Relaxed structures: P63/mmc Hf2S(10-10) on Cmc21 BaMgF4(010)

3 cells of Hf2S(10-10) on 5 of BaMgF4(010), with [1-210] along [201]; the film is strained by +0.9% and −0.7% in the plane and −0.1% along its normal. The learned potential PET-MAD placed the film on the substrate, for up to three pairs of terminations. DFT then relaxed up to 6 Å on each side of the interface, with the rest of the substrate held and the rest of the film rigid, and the same atoms of each slab alone.

The interface (30 Ba, 120 F, 48 Hf, 30 Mg and 24 S atoms), relaxed in r2SCAN+rVV10:
252
Lattice="-8.217 5.7646 0 -4.1085 -11.5293 0 0 0 46.08" pbc="T T F"
F -6.163 -7.215 6.616
F -10.271 -1.45 6.616
F -6.163 -1.45 6.616
F -2.054 -1.45 6.616
F -6.163 4.315 6.616
F -10.271 -4.334 6.992
F -6.163 -4.334 6.992
F -2.054 -4.333 6.992
F -6.163 1.431 6.992
F -2.054 1.431 6.992
Ba -8.22 -8.638 7.48
Ba -4.111 -8.638 7.48
Ba -8.22 -2.874 7.48
Ba -4.111 -2.874 7.48
Ba -8.22 2.891 7.48
Mg -10.27 -5.923 8.057
Mg -6.162 -5.923 8.057
Mg -10.27 -0.158 8.057
Mg -6.162 -0.158 8.057
Mg -2.053 -0.158 8.057
F -8.217 -5.957 8.228
F -4.109 -5.957 8.228
F -8.217 -0.193 8.228
F -4.109 -0.193 8.228
F -8.217 5.572 8.228
F -6.163 -7.643 9.138
F -10.272 -1.878 9.138
F -6.163 -1.878 9.138
F -2.055 -1.878 9.138
F -6.163 3.886 9.138
F -10.271 -4.804 9.69
F -6.163 -4.804 9.69
F -2.054 -4.804 9.69
F -6.163 0.961 9.69
F -2.054 0.961 9.69
F -4.108 -8.865 10.519
F -8.216 -3.1 10.519
F -4.108 -3.1 10.519
F -8.216 2.664 10.519
F -4.108 2.664 10.519
Mg -6.161 -8.839 10.661
Mg -10.27 -3.074 10.661
Mg -6.161 -3.074 10.661
Mg -2.053 -3.074 10.661
Mg -6.161 2.69 10.661
Ba -8.217 -5.778 11.489
Ba -4.109 -5.778 11.489
Ba -8.217 -0.013 11.489
Ba -4.108 -0.013 11.489
Ba -8.217 5.752 11.489
F -6.163 -7.331 11.848
F -10.271 -1.566 11.848
F -6.163 -1.566 11.848
F -2.054 -1.566 11.848
F -6.163 4.199 11.848
F -6.163 -10.015 12.216
F -10.271 -4.25 12.216
F -6.163 -4.25 12.216
F -2.054 -4.25 12.216
F -6.163 1.515 12.216
F -8.217 -7.132 13.738
F -4.108 -7.132 13.738
F -8.217 -1.368 13.738
F -4.108 -1.368 13.738
F -8.217 4.397 13.738
F -4.109 -10.213 14.106
F -8.217 -4.448 14.106
F -4.108 -4.448 14.106
F -8.217 1.316 14.106
F -4.108 1.316 14.106
Ba -6.163 -8.66 14.465
Ba -10.271 -2.895 14.465
Ba -6.163 -2.895 14.465
Ba -2.054 -2.895 14.465
Ba -6.163 2.869 14.465
Mg -8.217 -5.96 15.291
Mg -4.108 -5.96 15.291
Mg -8.217 -0.195 15.291
Mg -4.109 -0.195 15.291
Mg -8.217 5.569 15.291
F -10.271 -5.99 15.415
F -6.163 -5.99 15.415
F -10.271 -0.225 15.415
F -6.163 -0.225 15.415
F -2.054 -0.225 15.415
F -8.217 -7.71 16.221
F -4.109 -7.71 16.221
F -8.217 -1.945 16.221
F -4.108 -1.945 16.221
F -8.217 3.819 16.221
F -4.108 -10.592 16.856
F -8.217 -4.828 16.856
F -4.109 -4.828 16.856
F -8.217 0.937 16.856
F -4.109 0.937 16.856
F -6.163 -8.872 17.661
F -10.271 -3.107 17.661
F -6.163 -3.107 17.661
F -2.054 -3.107 17.661
F -6.163 2.657 17.661
Mg -4.108 -8.842 17.785
Mg -8.217 -3.078 17.785
Mg -4.108 -3.078 17.785
Mg -8.217 2.687 17.785
Mg -4.109 2.687 17.785
Ba -10.271 -5.778 18.612
Ba -6.163 -5.778 18.612
Ba -10.271 -0.013 18.612
Ba -6.163 -0.013 18.612
Ba -2.054 -0.013 18.612
F -8.217 -7.331 18.97
F -4.108 -7.331 18.97
F -8.217 -1.566 18.97
F -4.108 -1.566 18.97
F -8.217 4.199 18.97
F -4.108 -10.015 19.338
F -8.217 -4.25 19.338
F -4.108 -4.25 19.338
F -8.217 1.515 19.338
F -4.108 1.515 19.338
F -10.271 -7.132 20.86
F -6.163 -7.132 20.86
F -10.271 -1.368 20.86
F -6.163 -1.368 20.86
F -2.054 -1.368 20.86
F -10.271 -4.448 21.228
F -6.163 -4.448 21.228
F -2.054 -4.448 21.228
F -6.163 1.316 21.228
F -2.054 1.317 21.228
Ba -4.115 -8.697 21.579
Ba -8.208 -2.933 21.608
Ba -4.107 -2.882 21.56
Ba -8.198 2.895 21.589
Ba -4.117 2.878 21.585
Mg -6.229 -5.952 22.447
Mg -10.29 -0.171 22.369
Mg -6.102 -0.21 22.413
Mg -2.023 -0.181 22.422
Mg -10.267 -5.961 22.455
F -8.218 -5.995 22.461
F -4.132 -5.945 22.503
F -8.211 -0.228 22.51
F -4.103 -0.158 22.541
F -8.219 5.518 22.457
F -6.096 -2.121 23.176
F -6.155 3.744 23.264
F -6.065 -7.738 23.373
F -2.216 -1.821 23.497
F -10.356 -1.734 23.586
F -10.3 -4.748 23.948
F -2.09 -4.765 23.97
F -6.156 1.005 23.996
F -1.979 0.962 23.984
F -6.228 -4.918 24.171
F -8.235 -2.929 24.5
F -8.345 2.683 24.583
F -4.102 -3.257 24.833
F -4.017 -8.877 24.949
F -4.141 2.575 24.885
Mg -6.257 2.767 24.93
Mg -6.169 -8.888 24.987
Mg -10.142 -3.149 25.041
Mg -6.163 -3.088 24.952
Mg -2.107 -3.055 24.989
Ba -4.012 -6.215 25.246
Ba -8.229 -0.138 25.207
F -6.049 -1.265 25.46
Ba -3.95 0.012 25.626
F -10.209 -7.133 25.851
F -6.109 -7.343 26.022
Ba -12.244 -5.684 26.134
Ba -8.078 -5.872 26.332
F -2.004 -1.662 26.385
F -10.05 -1.619 26.43
F -6.124 -10.045 26.524
F -10.133 -4.315 26.551
F -6.985 1.917 26.596
F -7.18 -3.439 26.728
F -5.223 -4.994 26.945
S -1.956 -4.46 27.508
S -4.631 -2.357 27.891
S -7.354 -0.629 28.025
Hf -7.646 1.826 28.626
Hf -2.255 -2.034 28.694
Hf -9.857 -1.099 28.671
Hf -4.352 -4.906 28.783
Hf -7.061 -3.028 28.78
Hf -5.014 -0.178 29.081
Hf -2.259 0.778 29.749
Hf -4.289 -7.745 29.827
Hf -9.809 -3.972 29.779
Hf -5.06 2.746 29.886
Hf -7.767 4.619 29.866
Hf -7.062 -5.862 29.979
S -3.986 -10.205 30.715
S -6.714 -8.323 30.686
S -3.274 -3.475 30.698
S -8.811 0.35 30.66
S -9.49 -6.374 30.781
S -6.072 -1.623 30.841
Hf -2.947 -5.875 31.731
Hf -8.468 -2.058 31.722
Hf -9.118 2.729 31.725
Hf -5.673 -3.978 31.77
Hf -3.618 -1.114 31.76
Hf -6.449 0.842 31.761
Hf -5.721 -6.884 32.71
Hf -8.463 -4.952 32.705
Hf -11.204 -3.026 32.696
Hf -0.887 -0.112 32.694
Hf -3.635 1.793 32.658
Hf -6.376 3.727 32.733
S -5.365 -9.264 33.665
S -8.104 -7.342 33.665
S -10.843 -5.421 33.665
S -1.939 -4.461 33.657
S -4.678 -2.54 33.657
S -7.417 -0.618 33.657
Hf -4.318 -4.922 34.648
Hf -7.057 -3 34.648
Hf -2.296 -2.079 34.646
Hf -9.796 -1.079 34.648
Hf -5.035 -0.157 34.646
Hf -7.774 1.765 34.646
Hf -4.343 -7.825 35.574
Hf -7.082 -5.904 35.574
Hf -9.821 -3.982 35.574
Hf -2.278 0.827 35.58
Hf -5.017 2.749 35.58
Hf -7.756 4.67 35.58
S -3.995 -10.223 36.529
S -6.734 -8.301 36.529
S -9.473 -6.379 36.529
S -3.306 -3.503 36.712
S -6.045 -1.581 36.712
S -8.784 0.34 36.712
Hf -3.034 -5.998 37.468
Hf -5.773 -4.077 37.468
Hf -8.512 -2.155 37.468
Hf -3.585 -1.007 37.471
Hf -6.324 0.915 37.471
Hf -9.063 2.836 37.471
Hf -5.751 -6.917 38.459
Hf -8.49 -4.996 38.459
Hf -11.229 -3.074 38.459
Hf -0.869 -0.081 38.455
Hf -3.608 1.841 38.455
Hf -6.347 3.762 38.455
S -5.365 -9.265 39.512
S -8.104 -7.344 39.512
S -10.843 -5.422 39.512

The strained slab of P63/mmc Hf2S(10-10) alone (48 Hf and 24 S atoms), relaxed in r2SCAN+rVV10:
72
Lattice="-8.217 5.7646 0 -4.1085 -11.5293 0 0 0 25.6" pbc="T T F"
S -1.901 -4.492 6.908
S -4.64 -2.57 6.908
S -7.379 -0.649 6.908
Hf -4.249 -4.9 8
Hf -6.989 -2.979 8
Hf -2.291 -2.161 8
Hf -9.727 -1.057 8
Hf -5.03 -0.239 7.999
Hf -7.769 1.682 8
Hf -4.24 -7.769 8.968
Hf -6.979 -5.847 8.968
Hf -9.718 -3.926 8.968
Hf -2.301 0.708 8.967
Hf -5.04 2.629 8.968
Hf -7.779 4.551 8.967
S -3.955 -10.256 9.764
S -6.694 -8.335 9.763
S -9.433 -6.413 9.764
S -3.27 -3.53 9.924
S -6.009 -1.609 9.923
S -8.748 0.313 9.924
Hf -2.918 -5.923 10.919
Hf -5.657 -4.001 10.919
Hf -8.396 -2.08 10.919
Hf -3.622 -1.138 10.919
Hf -6.361 0.783 10.919
Hf -9.1 2.705 10.919
Hf -5.694 -6.922 11.817
Hf -8.433 -5 11.817
Hf -11.172 -3.079 11.817
Hf -0.847 -0.138 11.819
Hf -3.586 1.783 11.819
Hf -6.325 3.705 11.819
S -5.325 -9.294 12.802
S -8.064 -7.373 12.802
S -10.803 -5.451 12.802
S -1.899 -4.492 12.794
S -4.638 -2.57 12.794
S -7.377 -0.649 12.794
Hf -4.279 -4.952 13.784
Hf -7.018 -3.031 13.784
Hf -2.257 -2.109 13.783
Hf -9.757 -1.109 13.784
Hf -4.996 -0.188 13.783
Hf -7.735 1.734 13.783
Hf -4.303 -7.856 14.71
Hf -7.042 -5.934 14.71
Hf -9.781 -4.013 14.71
Hf -2.238 0.796 14.716
Hf -4.977 2.718 14.716
Hf -7.716 4.639 14.716
S -3.956 -10.253 15.666
S -6.695 -8.332 15.666
S -9.434 -6.41 15.666
S -3.267 -3.533 15.849
S -6.006 -1.612 15.849
S -8.745 0.31 15.849
Hf -2.994 -6.029 16.604
Hf -5.733 -4.108 16.604
Hf -8.472 -2.186 16.604
Hf -3.546 -1.038 16.608
Hf -6.285 0.884 16.608
Hf -9.024 2.806 16.608
Hf -5.712 -6.948 17.596
Hf -8.45 -5.026 17.596
Hf -11.189 -3.105 17.596
Hf -0.83 -0.111 17.591
Hf -3.569 1.81 17.591
Hf -6.308 3.732 17.591
S -5.325 -9.296 18.649
S -8.064 -7.374 18.649
S -10.803 -5.453 18.649
